Relaxed surfaces of AlIn3O6 (Ia-3)

Miller indices refer to the conventional cell with roughly a = 9.8 Å. A slab's termination, or an adsorbate's site, needn't be the most stable one. Unless it was free, the lattice is the bulk crystal's, which may come from another functional.

A (110) slab (8 Al, 24 In and 48 O atoms), relaxed in r2SCAN with the first 34 atoms held:
80
Lattice="8.5253 0 0 -2.8418 8.0377 0 0 0 27.1249" pbc="T T F"
O 0.963 1.336 10.873
In 7.313 1.3 10.926
In 1.63 5.319 10.926
O 6.622 3.363 10.979
O 3.78 4.804 11.201
In -1.63 7.181 11.181
O 4.721 7.244 11.186
O 0.938 3.891 12.338
In 4.054 0.148 12.41
O 3.355 2.208 12.353
Al 1.421 2.009 12.666
O 6.197 5.658 12.651
Al 4.263 6.028 12.666
O 2.328 6.399 12.681
In -1.212 3.871 12.922
O 1.903 0.128 12.994
O -0.513 1.811 12.979
O 3.805 4.812 14.146
O 4.745 7.253 14.131
In 1.63 4.876 14.15
O 4.745 0.656 14.353
In 4.054 2.719 14.406
In -1.63 6.738 14.406
O 1.879 2.683 14.459
In 6.896 1.152 14.662
O 6.111 3.182 14.666
O -0.427 4.882 14.681
O 1.879 6.148 15.833
O -0.513 7.866 15.818
In 4.054 6.176 15.891
Al 4.263 0 16.146
O -0.427 2.319 16.131
Al -1.421 4.019 16.146
O 6.111 5.719 16.161
O 5.504 1.458 6.49
In 7.27 0.858 7.24
O 0.854 0.841 7.275
In 4.196 2.672 7.39
O 2.343 3.594 7.416
O -0.929 4.778 7.392
In -1.593 6.802 7.577
O 4.783 6.85 7.557
In 1.139 5.254 7.74
O 0.47 7.246 7.825
O 5.184 3.879 8.798
In 1.272 2.198 8.853
O 7.509 2.167 8.873
O 3.386 1.609 9.101
Al -1.412 4.046 9.125
O 2.419 6.41 9.199
Al 1.27 7.926 9.329
In 4.465 5.903 9.415
O 0.526 4.17 9.52
O -1.88 5.886 9.56
O 5.238 0.821 10.639
In 4.491 2.881 10.649
O 0.402 7.123 10.724
In 1.63 1.83 16.326
O 6.209 0.175 16.509
O 3.816 1.885 16.501
O -0.431 4.853 17.617
O 6.127 3.108 17.672
In -1.242 6.86 17.655
O 3.779 5.281 17.757
In 1.609 5.325 17.91
O 0.902 7.405 17.884
In 7.292 1.31 18.007
O 0.868 0.767 18.096
O 1.953 3.226 18.054
In 4.081 3.091 18.303
Al 1.41 2.023 19.27
O 6.134 6.224 19.3
In 6.848 4.209 19.384
Al 4.241 5.972 19.411
O 3.815 7.908 19.404
O 3.123 1.495 19.745
O -0.24 2.627 19.686
In 1.729 7.931 19.708
O 2.319 5.913 19.897
O 4.765 4.21 19.97

A (111) slab (24 Al, 72 In and 144 O atoms), relaxed in r2SCAN with the first 80 atoms held:
240
Lattice="13.9218 0 0 6.9609 12.0566 0 0 0 30.5367" pbc="T T F"
O 13.594 4.191 12.94
O 12.457 7.175 12.854
O 15.402 7.201 12.854
O 13.907 9.738 12.854
O 17.417 9.677 12.94
O 10.755 10.245 12.94
O 2 0.793 13.389
O 4.945 0.785 13.365
O 12.235 1.336 13.389
O 10.77 3.891 13.365
O 5.168 7.381 13.365
O 6.648 9.928 13.389
In 14.178 2.157 13.639
In 15.406 5.171 13.639
In 10.697 8.185 13.639
In 8.701 10.757 13.639
In 15.662 10.757 13.639
In 18.887 11.2 13.639
Al 3.48 2.009 13.847
Al 10.441 2.009 13.847
Al 6.961 8.038 13.847
Al 13.922 8.038 13.847
In 6.705 1.862 14.056
In 8.957 4.876 14.056
In 5.221 5.319 14.056
In 12.182 5.319 14.056
In 17.147 7.89 14.056
In 12.437 10.904 14.056
O 10.113 0.128 14.33
O 8.648 2.683 14.305
O 2.015 3.234 14.33
O 4.96 3.226 14.305
O 7.274 6.148 14.305
O 8.754 8.694 14.33
O 17.089 5.83 14.755
O 13.937 6.337 14.841
O 10.426 6.399 14.755
O 12.442 8.875 14.841
O 15.387 8.901 14.841
O 14.25 11.884 14.755
O 13.907 1.7 15.695
O 8.441 11.219 15.695
O 19.418 11.193 15.695
O 3.495 1.639 15.782
O 10.755 2.208 15.782
O 6.633 8.21 15.782
O 6.648 1.89 16.231
O 8.961 4.812 16.231
O 11.906 4.804 16.207
O 5.274 5.355 16.231
O 17.73 7.909 16.207
O 12.129 11.4 16.207
In 10.697 0.148 16.48
In 1.74 2.719 16.48
In 8.701 2.719 16.48
In 4.965 3.162 16.48
In 7.217 6.176 16.48
In 8.445 9.19 16.48
Al 0 0 16.689
Al 6.961 0 16.689
Al 3.48 6.028 16.689
Al 10.441 6.028 16.689
In 12.437 2.867 16.898
In 13.666 5.881 16.898
In 15.918 8.895 16.898
In 12.182 9.338 16.898
In 19.142 9.338 16.898
In 10.186 11.909 16.898
O 15.609 6.702 17.147
O 11.921 7.244 17.147
O 14.235 10.167 17.147
O 8.754 0.656 17.172
O 3.152 4.147 17.172
O 8.976 7.253 17.172
O 14.25 3.847 17.597
O 10.128 9.849 17.597
O 17.387 10.417 17.597
O 12.442 0.837 17.683
O 1.465 0.863 17.683
O 6.976 10.356 17.683
O 13.929 1.745 7.178
O 8.469 11.177 7.178
O 19.367 11.19 7.178
O 3.522 1.825 7.446
O 10.58 2.138 7.446
O 6.781 8.093 7.446
O 6.714 1.929 7.604
O 8.894 4.851 7.604
O 5.274 5.277 7.604
O 11.772 4.897 7.761
O 17.716 7.746 7.761
O 12.277 11.47 7.761
In 8.662 2.761 7.912
In 5.021 3.175 7.912
In 7.2 6.121 7.912
Al 0 0 8.013
In 10.773 0.127 8.043
In 1.684 2.664 8.043
In 8.426 9.266 8.043
In 12.406 2.853 8.226
In 19.17 9.317 8.226
In 10.19 11.943 8.226
Al 6.856 0.201 8.336
Al 10.32 5.837 8.336
Al 3.707 6.019 8.336
In 13.52 5.835 8.43
In 16.03 8.791 8.43
In 12.215 9.487 8.43
O 15.408 6.714 8.508
O 12.033 7.413 8.508
O 14.325 9.986 8.508
O 8.67 0.555 8.557
O 3.106 4.27 8.557
O 9.106 7.231 8.557
O 14.194 3.869 9.078
O 10.176 9.887 9.078
O 17.396 10.358 9.078
O 1.489 0.841 9.175
O 12.449 0.869 9.175
O 6.945 10.347 9.175
O 5.485 3.157 9.995
O 8.445 3.171 9.995
O 6.953 5.728 9.995
O 6.654 0.146 10.162
O 10.469 5.689 10.162
O 3.76 6.222 10.162
O 12.111 3.374 10.532
O 18.866 8.802 10.532
O 10.788 11.938 10.532
O 13.544 5.916 10.577
O 15.948 8.771 10.577
O 12.273 9.426 10.577
In 8.475 1.147 10.791
In 3.716 4.144 10.791
In 15.583 6.701 10.785
In 8.691 6.766 10.791
In 11.934 7.267 10.785
In 14.249 10.145 10.785
Al 6.961 4.019 11.003
Al 13.869 3.992 11.009
Al 17.452 10.015 11.009
Al 10.444 10.106 11.009
In 1.995 0.84 11.197
In 5.203 1.301 11.232
In 12.197 1.308 11.197
In 10.193 3.855 11.232
In 5.486 6.9 11.232
In 6.691 9.909 11.197
O 14.239 2.134 11.469
O 15.688 4.667 11.46
O 10.12 8.194 11.46
O 8.65 10.715 11.469
O 15.958 11.252 11.46
O 18.876 11.264 11.469
O 10.122 1.801 11.925
O 3.46 2.39 11.925
O 7.301 7.865 11.925
O 6.975 2.314 11.987
O 5.478 4.859 11.987
O 8.43 4.884 11.987
O 5.492 3.154 18.55
O 8.444 3.179 18.55
O 6.947 5.723 18.55
O 6.621 0.172 18.612
O 10.462 5.647 18.612
O 3.8 6.237 18.612
O 12.156 3.371 19.076
O 13.605 5.904 19.068
O 15.928 8.83 19.068
O 18.846 8.842 19.076
O 12.232 9.379 19.068
O 10.763 11.9 19.076
In 8.435 1.138 19.304
In 3.728 4.182 19.304
In 8.719 6.737 19.304
In 15.647 6.73 19.339
In 11.927 7.198 19.339
In 14.192 10.186 19.339
Al 6.961 4.019 19.533
Al 13.974 4.046 19.527
Al 10.439 9.988 19.527
Al 17.352 10.079 19.527
In 5.231 1.272 19.746
In 10.205 3.894 19.746
In 5.447 6.891 19.746
In 1.988 0.77 19.752
In 12.261 1.337 19.752
In 6.634 9.95 19.752
O 14.299 2.122 19.959
O 15.732 4.664 20.005
O 10.095 8.157 20.005
O 8.609 10.669 19.959
O 15.938 11.293 20.005
O 18.856 11.323 19.959
O 10.162 1.816 20.375
O 3.453 2.348 20.375
O 7.268 7.892 20.375
O 6.969 2.309 20.541
O 5.476 4.867 20.541
O 8.437 4.881 20.541
O 12.433 7.197 21.361
O 15.395 7.169 21.361
O 13.938 9.748 21.361
O 13.65 4.169 21.458
O 17.408 9.737 21.458
O 10.707 10.208 21.458
O 1.889 0.625 22.029
O 4.816 0.806 21.979
O 12.436 1.324 22.029
O 10.815 3.768 21.979
O 5.251 7.483 21.979
O 6.558 10.108 22.029
In 14.323 2.202 22.106
In 8.667 10.608 22.106
In 18.775 11.303 22.106
Al 10.215 2.019 22.201
Al 3.602 2.201 22.201
Al 7.066 7.837 22.201
In 15.438 5.185 22.311
In 10.693 8.151 22.311
In 15.634 10.777 22.311
In 12.238 5.374 22.493
In 17.071 7.911 22.493
Al 13.922 8.038 22.524
In 12.457 10.828 22.493
In 6.722 1.917 22.625
In 8.901 4.863 22.625
In 5.26 5.277 22.625
O 10.127 0.292 22.776
O 2.15 3.14 22.776
O 8.606 8.624 22.776
O 8.648 2.76 22.933
O 5.027 3.187 22.933
O 7.207 6.109 22.933
O 17.264 5.9 23.091
O 10.399 6.212 23.091
O 14.102 12.001 23.091
O 13.914 6.292 23.359
O 12.414 8.917 23.359
O 15.437 8.904 23.359
